Relaxed structures from a DFT study of Ti substituting for Rh at the Σ3 (111)[1-10] symmetric tilt grain boundary in CsCl-type RhAl

They can include metastable forms and reference structures, such as a clean host or a free molecule. Learned potentials proposed many of the starting structures, and made any amorphous part.

A periodic cell (Al64Rh63Ti), relaxed in r2SCAN:
128
Lattice="11.9142 0 0 0 11.9142 0 0 0 11.9142" pbc="T T T"
Rh 2.961 0.001 0.001
Rh 5.956 0 0
Rh 8.95 0 0
Ti 11.913 0 0.001
Rh 2.988 2.99 0.001
Rh 5.955 2.976 0
Rh 8.923 2.99 0.001
Rh 11.913 2.953 0.001
Rh 2.974 5.957 0
Rh 5.956 5.957 0
Rh 8.937 5.958 0
Rh 11.913 5.957 0
Rh 2.988 8.924 0
Rh 5.956 8.938 0.001
Rh 8.923 8.924 0
Rh 11.913 8.962 0
Al 1.533 1.531 1.535
Al 4.467 1.485 1.486
Al 7.444 1.485 1.486
Al 10.377 1.531 1.536
Al 1.483 4.468 1.485
Al 4.468 4.471 1.489
Al 7.443 4.471 1.489
Al 10.428 4.468 1.485
Al 1.483 7.447 1.485
Al 4.468 7.444 1.489
Al 7.443 7.444 1.489
Al 10.428 7.447 1.485
Al 1.533 10.385 1.535
Al 4.466 10.43 1.486
Al 7.444 10.43 1.486
Al 10.378 10.385 1.535
Rh 2.99 0.001 2.992
Rh 5.956 0 2.976
Rh 8.921 0 2.992
Rh 11.913 0.001 2.962
Rh 2.988 2.99 2.99
Rh 5.956 2.98 2.98
Rh 8.923 2.99 2.991
Rh 11.913 2.99 2.99
Rh 2.978 5.957 2.98
Rh 5.956 5.957 2.979
Rh 8.934 5.958 2.98
Rh 11.913 5.957 2.976
Rh 2.988 8.925 2.99
Rh 5.956 8.935 2.98
Rh 8.923 8.925 2.99
Rh 11.912 8.925 2.99
Al 1.484 1.485 4.469
Al 4.469 1.49 4.471
Al 7.443 1.49 4.471
Al 10.428 1.485 4.469
Al 1.487 4.471 4.47
Al 4.47 4.472 4.472
Al 7.442 4.472 4.472
Al 10.424 4.471 4.47
Al 1.487 7.444 4.47
Al 4.47 7.443 4.471
Al 7.442 7.443 4.471
Al 10.424 7.444 4.47
Al 1.484 10.43 4.468
Al 4.469 10.425 4.471
Al 7.442 10.425 4.471
Al 10.428 10.43 4.469
Rh 2.975 0 5.957
Rh 5.956 0 5.958
Rh 8.937 0.001 5.958
Rh 11.913 0 5.958
Rh 2.978 2.98 5.958
Rh 5.955 2.979 5.958
Rh 8.933 2.98 5.958
Rh 11.912 2.976 5.957
Rh 2.977 5.957 5.957
Rh 5.956 5.957 5.958
Rh 8.934 5.957 5.958
Rh 11.913 5.957 5.958
Rh -0.001 8.939 5.958
Rh 2.978 8.935 5.957
Rh 5.956 8.936 5.957
Rh 8.934 8.935 5.958
Al 1.483 1.485 7.446
Al 4.469 1.49 7.444
Al 7.443 1.49 7.444
Al 10.428 1.485 7.447
Al 1.487 4.47 7.445
Al 4.47 4.472 7.444
Al 7.442 4.472 7.444
Al 10.424 4.471 7.445
Al 1.487 7.444 7.445
Al 4.47 7.443 7.444
Al 7.441 7.443 7.444
Al 10.424 7.444 7.445
Al 1.484 10.43 7.446
Al 4.469 10.425 7.444
Al 7.442 10.425 7.444
Al 10.428 10.43 7.446
Rh 2.99 0.001 8.923
Rh 5.956 0 8.939
Rh 8.921 0 8.923
Rh 2.988 2.99 8.925
Rh 5.956 2.979 8.935
Rh 8.923 2.99 8.925
Rh 11.913 2.99 8.925
Rh 2.978 5.957 8.935
Rh 5.956 5.957 8.937
Rh 8.934 5.958 8.935
Rh 11.913 5.957 8.939
Rh 2.988 8.924 8.925
Rh 5.955 8.935 8.935
Rh 8.923 8.925 8.925
Rh 11.913 8.925 8.925
Rh 11.913 -0.001 8.953
Al 1.533 1.53 10.381
Al 4.467 1.485 10.429
Al 7.445 1.485 10.43
Al 10.379 1.53 10.38
Al 1.483 4.468 10.43
Al 4.468 4.471 10.426
Al 7.443 4.471 10.426
Al 10.428 4.468 10.43
Al 1.483 7.446 10.43
Al 4.468 7.444 10.426
Al 7.443 7.444 10.426
Al 10.428 7.446 10.43
Al 1.535 10.384 10.379
Al 4.467 10.429 10.429
Al 7.444 10.429 10.429
Al 10.377 10.384 10.379

A periodic cell (Al64Rh63Ti, net moment 2.4 μB), relaxed in r2SCAN:
128
Lattice="11.9142 0 0 0 11.9142 0 0 0 11.9142" pbc="T T T"
Rh 2.982 0 0.001
Rh 5.956 0 0
Rh 8.93 0 0
Ti 11.913 0.001 0.001
Rh 2.988 2.99 0.001
Rh 5.955 2.979 0
Rh 8.923 2.99 0
Rh 11.912 2.981 0.001
Rh 2.977 5.957 0.001
Rh 5.956 5.957 0
Rh 8.934 5.958 0
Rh 11.913 5.957 0
Rh -0.001 8.934 0
Rh 2.988 8.924 0
Rh 5.956 8.936 0.001
Rh 8.924 8.925 0
Al 1.521 1.521 1.523
Al 4.467 1.485 1.485
Al 7.445 1.485 1.485
Al 10.389 1.522 1.524
Al 1.483 4.468 1.485
Al 4.467 4.469 1.489
Al 7.444 4.469 1.49
Al 10.428 4.469 1.485
Al 1.483 7.446 1.485
Al 4.468 7.445 1.489
Al 7.444 7.445 1.489
Al 10.428 7.446 1.485
Al 1.521 10.393 1.523
Al 4.466 10.43 1.485
Al 7.445 10.43 1.485
Al 10.391 10.394 1.522
Rh 2.989 0.001 2.991
Rh 5.956 0 2.979
Rh 8.923 0 2.991
Rh 11.913 0.001 2.983
Rh 2.985 2.987 2.987
Rh 5.956 2.979 2.979
Rh 8.926 2.987 2.987
Rh 11.913 2.99 2.99
Rh 2.977 5.957 2.98
Rh 5.956 5.957 2.979
Rh 8.934 5.958 2.979
Rh 11.913 5.957 2.979
Rh 2.985 8.928 2.987
Rh 5.956 8.936 2.979
Rh 8.926 8.928 2.987
Rh 11.913 8.925 2.99
Al 1.483 1.485 4.469
Al 4.468 1.489 4.47
Al 7.444 1.489 4.47
Al 10.428 1.485 4.469
Al 1.487 4.47 4.47
Al 4.468 4.47 4.47
Al 7.443 4.47 4.47
Al 10.424 4.47 4.47
Al 1.487 7.445 4.469
Al 4.468 7.444 4.47
Al 7.443 7.445 4.47
Al 10.424 7.445 4.469
Al 1.483 10.43 4.468
Al 4.468 10.425 4.47
Al 7.444 10.426 4.469
Al 10.428 10.43 4.468
Rh 2.977 0 5.957
Rh 5.956 0 5.958
Rh 8.934 0 5.958
Rh 11.913 0 5.958
Rh 2.977 2.979 5.958
Rh 5.955 2.978 5.958
Rh 8.934 2.979 5.958
Rh 11.912 2.978 5.957
Rh 2.977 5.957 5.958
Rh 5.956 5.957 5.958
Rh 8.934 5.958 5.958
Rh 11.913 5.957 5.958
Rh 2.978 8.936 5.957
Rh 5.956 8.936 5.957
Rh 8.934 8.936 5.958
Rh 11.913 8.936 5.958
Al 1.483 1.485 7.447
Al 4.468 1.489 7.446
Al 7.444 1.489 7.446
Al 10.428 1.485 7.447
Al 1.487 4.469 7.446
Al 4.468 4.47 7.445
Al 7.443 4.47 7.445
Al 10.424 4.469 7.446
Al 1.487 7.445 7.446
Al 4.468 7.444 7.445
Al 7.443 7.445 7.445
Al 10.424 7.445 7.446
Al 1.483 10.43 7.447
Al 4.468 10.426 7.446
Al 7.444 10.426 7.446
Al 10.428 10.43 7.447
Rh 2.988 0 8.925
Rh 5.955 0 8.937
Rh 8.923 0 8.925
Rh 11.913 0 8.932
Rh 2.985 2.986 8.928
Rh 5.956 2.979 8.936
Rh 8.926 2.987 8.928
Rh 11.913 2.99 8.925
Rh 2.977 5.957 8.936
Rh 5.956 5.957 8.937
Rh 8.934 5.958 8.936
Rh 11.913 5.957 8.937
Rh 2.985 8.928 8.928
Rh 5.955 8.936 8.936
Rh 8.926 8.928 8.928
Rh 11.913 8.925 8.925
Al 1.52 1.521 10.393
Al 4.466 1.485 10.43
Al 7.445 1.485 10.43
Al 10.39 1.521 10.392
Al 1.483 4.468 10.43
Al 4.467 4.469 10.426
Al 7.444 4.47 10.426
Al 10.428 4.469 10.43
Al 1.483 7.446 10.43
Al 4.467 7.445 10.426
Al 7.444 7.445 10.426
Al 10.428 7.446 10.43
Al 1.522 10.393 10.392
Al 4.466 10.43 10.43
Al 7.445 10.43 10.43
Al 10.391 10.394 10.393

A periodic cell (Al56Rh55Ti), relaxed in r2SCAN with the first 20 atoms held:
112
Lattice="8.4246 0 0 4.2123 7.2959 0 0 0 24.8671" pbc="T T T"
Rh 2.106 1.216 0
Rh 6.318 1.216 0
Rh 4.212 4.864 0
Rh 8.425 4.864 0
Al 0 0 1.223
Al 4.212 0 1.223
Al 2.106 3.648 1.223
Al 6.318 3.648 1.223
Rh 4.212 2.432 1.934
Rh 8.425 2.432 1.934
Rh 6.318 6.08 1.934
Rh 10.531 6.08 1.934
Rh 4.212 2.432 22.933
Rh 8.425 2.432 22.933
Rh 6.318 6.08 22.933
Rh 10.531 6.08 22.933
Al 0 0 23.644
Al 4.212 0 23.644
Al 2.106 3.648 23.644
Al 6.318 3.648 23.644
Al 2.106 1.216 2.713
Al 6.318 1.216 2.707
Al 4.213 4.863 2.707
Al 8.424 4.863 2.707
Rh 0 -0.001 3.678
Rh 2.106 3.647 3.678
Rh 6.319 3.647 3.678
Rh 8.424 7.295 3.678
Al 4.211 2.43 4.478
Al 8.426 2.43 4.479
Al 6.318 6.08 4.478
Al 10.531 6.078 4.468
Rh 2.106 1.214 5.364
Rh 6.318 1.213 5.358
Rh 4.211 4.863 5.358
Rh 8.425 4.863 5.358
Al 0.004 0 6.217
Al 4.208 0 6.217
Al 2.106 3.64 6.217
Al 6.319 3.645 6.215
Rh 4.205 2.424 7.075
Rh 8.432 2.424 7.076
Rh 6.318 6.085 7.075
Rh 10.531 6.077 7.066
Al 6.318 1.22 7.937
Al 4.219 4.856 7.937
Al 8.418 4.856 7.937
Al 2.106 1.212 8.015
Rh 6.318 3.644 8.745
Rh 0.018 0.006 8.774
Rh 4.193 0.006 8.774
Rh 2.106 3.622 8.774
Al 10.531 6.075 9.626
Al 4.186 2.412 9.708
Al 8.452 2.411 9.709
Al 6.318 6.106 9.709
Rh 6.318 1.241 10.474
Rh 4.238 4.844 10.476
Rh 8.398 4.843 10.475
Al 6.318 3.643 11.203
Al 10.53 3.862 11.198
Al 8.615 7.18 11.197
Al 12.448 7.182 11.197
Ti 2.109 1.21 11.384
Rh 4.173 2.408 12.395
Rh 8.465 2.408 12.394
Rh 6.32 6.117 12.396
Rh 10.532 6.075 12.476
Al 0.012 -0.001 13.642
Al 4.202 0 13.642
Al 2.107 3.631 13.643
Al 6.32 3.641 13.679
Rh 2.106 1.21 14.318
Rh 6.319 1.221 14.368
Rh 4.223 4.852 14.368
Rh 8.415 4.852 14.368
Al 4.212 2.426 15.158
Al 8.426 2.426 15.157
Al 6.319 6.076 15.157
Al 10.531 6.073 15.155
Rh 0.01 0 16.1
Rh 4.203 0 16.1
Rh 2.107 3.631 16.1
Rh 6.319 3.643 16.12
Al 2.107 1.211 16.927
Al 6.319 1.209 16.914
Al 4.21 4.86 16.914
Al 8.428 4.86 16.914
Rh 4.215 2.429 17.792
Rh 8.423 2.429 17.792
Rh 6.319 6.073 17.793
Rh 10.531 6.076 17.787
Al 2.107 3.645 18.649
Al 4.212 7.293 18.649
Al 8.425 7.293 18.649
Al 6.319 3.644 18.66
Rh 2.106 1.214 19.508
Rh 6.319 1.212 19.506
Rh 4.211 4.863 19.506
Rh 8.426 4.862 19.506
Al 4.213 2.43 20.39
Al 8.424 2.43 20.39
Al 6.319 6.078 20.39
Al 10.531 6.078 20.39
Rh 2.106 3.647 21.189
Rh 6.319 3.647 21.191
Rh 4.212 7.294 21.189
Rh 8.425 7.294 21.189
Al 2.106 1.216 22.159
Al 6.319 1.215 22.157
Al 4.212 4.864 22.157
Al 8.425 4.864 22.158

A periodic cell (Al56Rh55Ti), relaxed in r2SCAN with the first 20 atoms held:
112
Lattice="8.4246 0 0 4.2123 7.2959 0 0 0 24.8671" pbc="T T T"
Rh 2.106 1.216 0
Rh 6.318 1.216 0
Rh 4.212 4.864 0
Rh 8.425 4.864 0
Al 0 0 1.223
Al 4.212 0 1.223
Al 2.106 3.648 1.223
Al 6.318 3.648 1.223
Rh 4.212 2.432 1.934
Rh 8.425 2.432 1.934
Rh 6.318 6.08 1.934
Rh 10.531 6.08 1.934
Rh 4.212 2.432 22.933
Rh 8.425 2.432 22.933
Rh 6.318 6.08 22.933
Rh 10.531 6.08 22.933
Al 0 0 23.644
Al 4.212 0 23.644
Al 2.106 3.648 23.644
Al 6.318 3.648 23.644
Al 2.106 1.215 2.705
Al 6.319 1.215 2.705
Al 4.212 4.864 2.705
Al 8.424 4.864 2.703
Rh 2.106 3.647 3.671
Rh 6.319 3.647 3.671
Rh 4.212 7.295 3.672
Rh 8.425 7.294 3.671
Al 4.212 2.43 4.465
Al 8.425 2.429 4.472
Al 6.318 6.079 4.472
Al 10.531 6.079 4.472
Rh 2.106 1.214 5.348
Rh 6.318 1.214 5.347
Rh 4.212 4.861 5.347
Rh 8.425 4.862 5.345
Al 2.105 3.645 6.205
Al 6.32 3.645 6.205
Al 4.212 7.293 6.207
Al 8.425 7.291 6.204
Rh 4.213 2.429 7.047
Rh 8.425 2.429 7.059
Rh 6.319 6.075 7.058
Rh 10.53 6.075 7.059
Al 2.102 1.208 7.942
Al 6.323 1.208 7.942
Al 4.212 4.865 7.942
Al 8.425 4.859 7.923
Rh 2.105 3.643 8.736
Rh 6.32 3.644 8.735
Rh 4.212 7.291 8.739
Rh 8.425 7.29 8.734
Al 4.213 2.426 9.625
Al 8.425 2.406 9.707
Al 6.3 6.085 9.707
Al 10.55 6.084 9.707
Rh 8.425 4.859 10.44
Rh 2.13 1.224 10.487
Rh 6.296 1.223 10.486
Rh 4.213 4.832 10.487
Al 6.378 3.676 11.2
Al 10.472 3.677 11.201
Al 8.425 7.224 11.198
Al 4.212 7.291 11.201
Ti 4.213 2.436 12.434
Rh 8.425 2.423 12.434
Rh 6.311 6.086 12.434
Rh 10.538 6.086 12.433
Al 6.377 3.677 13.666
Al 10.472 3.676 13.667
Al 8.424 7.224 13.669
Al 4.212 7.291 13.666
Rh 2.129 1.223 14.381
Rh 6.295 1.224 14.38
Rh 4.212 4.832 14.38
Rh 8.425 4.859 14.427
Al 4.212 2.426 15.242
Al 8.424 2.406 15.16
Al 6.3 6.085 15.161
Al 10.549 6.085 15.16
Rh 2.105 3.644 16.132
Rh 6.319 3.644 16.131
Rh 4.212 7.292 16.128
Rh 8.425 7.29 16.133
Al 2.102 1.209 16.925
Al 6.323 1.208 16.925
Al 4.212 4.865 16.924
Al 8.425 4.859 16.944
Rh 4.212 2.429 17.82
Rh 8.424 2.429 17.808
Rh 6.319 6.076 17.808
Rh 10.53 6.076 17.809
Al 2.105 3.646 18.662
Al 6.32 3.646 18.662
Al 4.212 7.293 18.66
Al 8.424 7.292 18.663
Rh 2.106 1.215 19.52
Rh 6.318 1.214 19.519
Rh 4.212 4.861 19.52
Rh 8.424 4.862 19.522
Al 4.212 2.43 20.402
Al 8.425 2.429 20.395
Al 6.318 6.079 20.395
Al 10.531 6.079 20.395
Rh 2.106 3.647 21.196
Rh 6.319 3.647 21.196
Rh 4.212 7.295 21.195
Rh 8.424 7.295 21.196
Al 2.106 1.215 22.162
Al 6.319 1.215 22.162
Al 4.212 4.864 22.162
Al 8.425 4.864 22.164

A periodic cell (Al56Rh55Ti, net moment 2.2 μB), relaxed in r2SCAN with the first 20 atoms held:
112
Lattice="8.4246 0 0 4.2123 7.2959 0 0 0 24.8671" pbc="T T T"
Rh 2.106 1.216 0
Rh 6.318 1.216 0
Rh 4.212 4.864 0
Rh 8.425 4.864 0
Al 0 0 1.223
Al 4.212 0 1.223
Al 2.106 3.648 1.223
Al 6.318 3.648 1.223
Rh 4.212 2.432 1.934
Rh 8.425 2.432 1.934
Rh 6.318 6.08 1.934
Rh 10.531 6.08 1.934
Rh 4.212 2.432 22.933
Rh 8.425 2.432 22.933
Rh 6.318 6.08 22.933
Rh 10.531 6.08 22.933
Al 0 0 23.644
Al 4.212 0 23.644
Al 2.106 3.648 23.644
Al 6.318 3.648 23.644
Al 2.106 1.215 2.705
Al 6.318 1.215 2.705
Al 4.212 4.864 2.705
Al 8.424 4.864 2.703
Rh 2.106 3.647 3.671
Rh 6.319 3.647 3.671
Rh 4.212 7.295 3.672
Rh 8.425 7.295 3.671
Al 4.212 2.43 4.466
Al 8.425 2.429 4.471
Al 6.318 6.079 4.471
Al 10.531 6.079 4.471
Rh 2.106 1.214 5.348
Rh 6.318 1.214 5.348
Rh 4.212 4.861 5.348
Rh 8.425 4.862 5.345
Al 2.105 3.645 6.203
Al 6.319 3.645 6.203
Al 4.212 7.293 6.205
Al 8.425 7.292 6.203
Rh 4.212 2.429 7.051
Rh 8.425 2.428 7.059
Rh 6.319 6.075 7.058
Rh 10.53 6.075 7.059
Al 2.103 1.209 7.94
Al 6.322 1.209 7.94
Al 4.212 4.863 7.941
Al 8.424 4.859 7.92
Rh 2.105 3.643 8.734
Rh 6.32 3.644 8.734
Rh 4.212 7.291 8.737
Rh 8.424 7.29 8.733
Al 4.213 2.426 9.644
Al 8.425 2.404 9.704
Al 6.299 6.085 9.703
Al 10.551 6.085 9.703
Rh 8.425 4.859 10.437
Rh 2.127 1.222 10.482
Rh 6.298 1.222 10.481
Rh 4.212 4.835 10.482
Al 6.382 3.679 11.194
Al 10.467 3.679 11.194
Al 8.425 7.218 11.194
Al 4.212 7.291 11.2
Ti 4.212 2.431 12.434
Rh 8.425 2.435 12.434
Rh 6.321 6.079 12.434
Rh 10.528 6.079 12.433
Al 6.382 3.68 13.672
Al 10.467 3.679 13.672
Al 8.424 7.218 13.674
Al 4.213 7.291 13.667
Rh 2.126 1.222 14.386
Rh 6.298 1.222 14.385
Rh 4.212 4.835 14.384
Rh 8.425 4.859 14.43
Al 4.212 2.427 15.223
Al 8.424 2.405 15.163
Al 6.298 6.086 15.164
Al 10.55 6.086 15.164
Rh 2.105 3.644 16.133
Rh 6.32 3.644 16.133
Rh 4.212 7.291 16.13
Rh 8.425 7.29 16.134
Al 2.103 1.21 16.927
Al 6.321 1.209 16.927
Al 4.212 4.864 16.926
Al 8.425 4.86 16.947
Rh 4.212 2.429 17.816
Rh 8.424 2.429 17.808
Rh 6.319 6.076 17.808
Rh 10.53 6.076 17.809
Al 2.105 3.645 18.664
Al 6.319 3.645 18.664
Al 4.212 7.293 18.662
Al 8.424 7.292 18.664
Rh 2.107 1.215 19.519
Rh 6.318 1.214 19.519
Rh 4.212 4.861 19.519
Rh 8.425 4.862 19.522
Al 4.212 2.43 20.401
Al 8.425 2.429 20.396
Al 6.318 6.079 20.396
Al 10.531 6.079 20.396
Rh 2.106 3.647 21.196
Rh 6.319 3.647 21.196
Rh 4.212 7.295 21.195
Rh 8.424 7.295 21.196
Al 2.106 1.215 22.162
Al 6.319 1.215 22.163
Al 4.212 4.864 22.162
Al 8.425 4.864 22.165

A slab (Al56Rh55Ti), relaxed in r2SCAN with the first 20 atoms held:
112
Lattice="8.4246 0 0 4.2123 7.2959 0 0 0 36.31" pbc="T T F"
Rh 4.208 2.438 16.63
Rh 8.42 2.438 16.63
Rh 6.314 6.086 16.63
Rh 10.526 6.086 16.63
Al 4.208 0.006 17.323
Al 8.421 0.006 17.323
Al 6.314 3.654 17.323
Al 10.527 3.654 17.323
Rh 2.102 1.222 18.542
Rh 6.314 1.222 18.542
Rh 4.208 4.87 18.542
Rh 8.42 4.87 18.542
Al 4.208 0.006 19.759
Al 8.421 0.006 19.759
Al 6.314 3.654 19.759
Al 10.527 3.654 19.759
Rh 4.208 2.438 20.448
Rh 8.42 2.438 20.448
Rh 6.314 6.086 20.448
Rh 10.526 6.086 20.448
Rh 10.526 6.083 6.374
Rh 3.997 2.313 6.564
Rh 8.63 2.313 6.564
Rh 6.313 6.324 6.562
Al 10.526 3.839 7.079
Al 8.582 7.204 7.082
Al 12.47 7.204 7.083
Al 6.314 3.65 7.186
Ti 2.101 1.22 7.691
Rh 6.314 1.256 8.054
Rh 4.239 4.847 8.053
Rh 8.388 4.848 8.053
Al 10.526 6.082 8.851
Al 4.247 2.457 8.951
Al 8.381 2.457 8.951
Al 6.314 6.038 8.951
Rh 0.013 0.013 9.763
Rh 4.19 0.013 9.763
Rh 2.101 3.631 9.763
Rh 6.314 3.652 9.83
Al 2.101 1.219 10.576
Al 6.314 1.199 10.592
Al 4.19 4.877 10.592
Al 8.437 4.877 10.592
Rh 4.206 2.435 11.504
Rh 8.421 2.435 11.504
Rh 6.314 6.086 11.505
Rh 10.526 6.084 11.486
Al 4.21 0.003 12.312
Al 8.418 0.003 12.312
Al 6.314 3.652 12.339
Al 10.526 3.655 12.313
Rh 2.101 1.221 13.194
Rh 6.314 1.221 13.195
Rh 4.207 4.869 13.196
Rh 8.42 4.869 13.195
Al 4.206 2.436 14.081
Al 8.421 2.436 14.081
Al 6.314 6.086 14.08
Al 10.526 6.085 14.072
Rh 4.208 0.005 14.873
Rh 8.419 0.005 14.874
Rh 6.314 3.653 14.878
Rh 10.526 3.654 14.874
Al 2.102 1.222 15.835
Al 6.314 1.221 15.837
Al 4.207 4.87 15.837
Al 8.421 4.87 15.837
Al 2.102 1.222 21.248
Al 6.314 1.222 21.247
Al 4.208 4.87 21.248
Al 8.42 4.87 21.248
Rh 4.208 0.005 22.202
Rh 8.42 0.005 22.202
Rh 6.314 3.653 22.202
Rh 10.526 3.653 22.202
Al 4.208 2.437 23.013
Al 8.42 2.437 23.013
Al 6.314 6.085 23.013
Al 10.526 6.085 23.013
Rh 2.102 1.221 23.877
Rh 6.314 1.221 23.877
Rh 4.208 4.869 23.877
Rh 8.42 4.869 23.877
Al 4.208 0.005 24.753
Al 8.42 0.005 24.753
Al 6.314 3.653 24.753
Al 10.526 3.653 24.753
Rh 4.208 2.437 25.588
Rh 8.42 2.437 25.588
Rh 6.314 6.085 25.588
Rh 10.526 6.085 25.588
Al 2.102 1.221 26.475
Al 6.314 1.221 26.475
Al 4.208 4.869 26.475
Al 8.42 4.869 26.475
Rh 4.208 0.006 27.259
Rh 8.42 0.006 27.259
Rh 6.314 3.654 27.259
Rh 10.526 3.654 27.259
Al 4.208 2.438 28.316
Al 8.42 2.438 28.316
Al 6.314 6.086 28.317
Al 10.526 6.086 28.316
Rh 2.102 1.222 28.96
Rh 6.314 1.222 28.96
Rh 4.208 4.87 28.96
Rh 8.42 4.87 28.96
Al 4.208 0.005 29.818
Al 8.42 0.005 29.818
Al 6.314 3.653 29.818
Al 10.526 3.653 29.818

A slab (Al56Rh55Ti), relaxed in r2SCAN with the first 20 atoms held:
112
Lattice="8.4246 0 0 4.2123 7.2959 0 0 0 36.31" pbc="T T F"
Rh 4.208 2.438 16.63
Rh 8.42 2.438 16.63
Rh 6.314 6.086 16.63
Rh 10.526 6.086 16.63
Al 4.208 0.006 17.323
Al 8.421 0.006 17.323
Al 6.314 3.654 17.323
Al 10.527 3.654 17.323
Rh 2.102 1.222 18.542
Rh 6.314 1.222 18.542
Rh 4.208 4.87 18.542
Rh 8.42 4.87 18.542
Al 4.208 0.006 19.759
Al 8.421 0.006 19.759
Al 6.314 3.654 19.759
Al 10.527 3.654 19.759
Rh 4.208 2.438 20.448
Rh 8.42 2.438 20.448
Rh 6.314 6.086 20.448
Rh 10.526 6.086 20.448
Rh 8.42 2.46 6.524
Rh 6.332 6.076 6.524
Rh 10.508 6.076 6.524
Al 8.42 0.007 7.089
Al 6.325 3.661 7.168
Al 10.515 3.661 7.168
Al 8.42 7.29 7.168
Rh 2.127 1.237 8.084
Rh 6.289 1.237 8.084
Rh 4.208 4.842 8.082
Rh 8.42 4.87 8.119
Al 4.208 2.438 8.774
Al 8.42 2.436 8.904
Al 6.312 6.088 8.904
Al 10.528 6.088 8.904
Rh 4.208 0.019 9.799
Rh 8.42 0.006 9.816
Rh 2.112 3.648 9.798
Rh 6.303 3.648 9.798
Al 2.105 1.224 10.59
Al 6.311 1.224 10.59
Al 4.208 4.865 10.59
Al 8.42 4.87 10.6
Rh 4.208 2.438 11.493
Rh 8.42 2.443 11.501
Rh 6.318 6.084 11.501
Rh 10.522 6.084 11.501
Al 4.208 0.008 12.32
Al 8.42 0.005 12.323
Al 6.312 3.652 12.32
Al 10.529 3.652 12.32
Rh 2.1 1.221 13.198
Rh 6.316 1.221 13.198
Rh 4.208 4.872 13.198
Rh 8.42 4.87 13.207
Al 4.208 2.438 14.065
Al 8.42 2.437 14.075
Al 6.314 6.085 14.075
Al 10.526 6.085 14.075
Rh 4.208 0.007 14.877
Rh 8.42 0.005 14.878
Rh 6.312 3.653 14.878
Rh 10.528 3.653 14.878
Al 2.102 1.222 15.832
Al 6.314 1.222 15.832
Al 4.208 4.87 15.832
Al 8.42 4.87 15.834
Al 2.1 1.221 21.245
Al 6.315 1.221 21.245
Al 4.208 4.872 21.244
Al 8.42 4.87 21.234
Rh 4.207 0.001 22.206
Rh 8.42 0.005 22.206
Rh 6.317 3.655 22.206
Rh 10.522 3.655 22.206
Al 4.207 2.437 22.974
Al 8.42 2.432 23.011
Al 6.309 6.087 23.011
Al 10.53 6.087 23.011
Rh 2.098 1.219 23.885
Rh 6.317 1.219 23.885
Rh 4.207 4.872 23.884
Rh 8.42 4.868 23.879
Al 4.207 0 24.755
Al 8.42 0.004 24.762
Al 6.317 3.654 24.755
Al 10.522 3.654 24.755
Rh 4.207 2.435 25.522
Rh 8.419 2.425 25.608
Rh 6.304 6.088 25.607
Rh 10.535 6.088 25.607
Al 8.419 4.867 26.422
Al 2.096 1.215 26.509
Al 6.318 1.215 26.509
Al 4.207 4.873 26.508
Rh 8.419 0.004 27.324
Rh 6.318 3.652 27.274
Rh 10.521 3.652 27.274
Rh 8.419 7.293 27.273
Al 4.207 2.434 27.968
Al 8.419 2.394 28.324
Al 6.277 6.103 28.322
Al 10.562 6.103 28.322
Rh 8.419 4.867 28.879
Rh 2.218 1.286 29.1
Rh 6.196 1.286 29.1
Rh 4.207 4.735 29.097
Al 8.419 0.001 29.839
Al 6.51 3.762 29.891
Al 10.327 3.763 29.891
Al 8.419 7.073 29.884
Ti 4.206 2.439 30.559
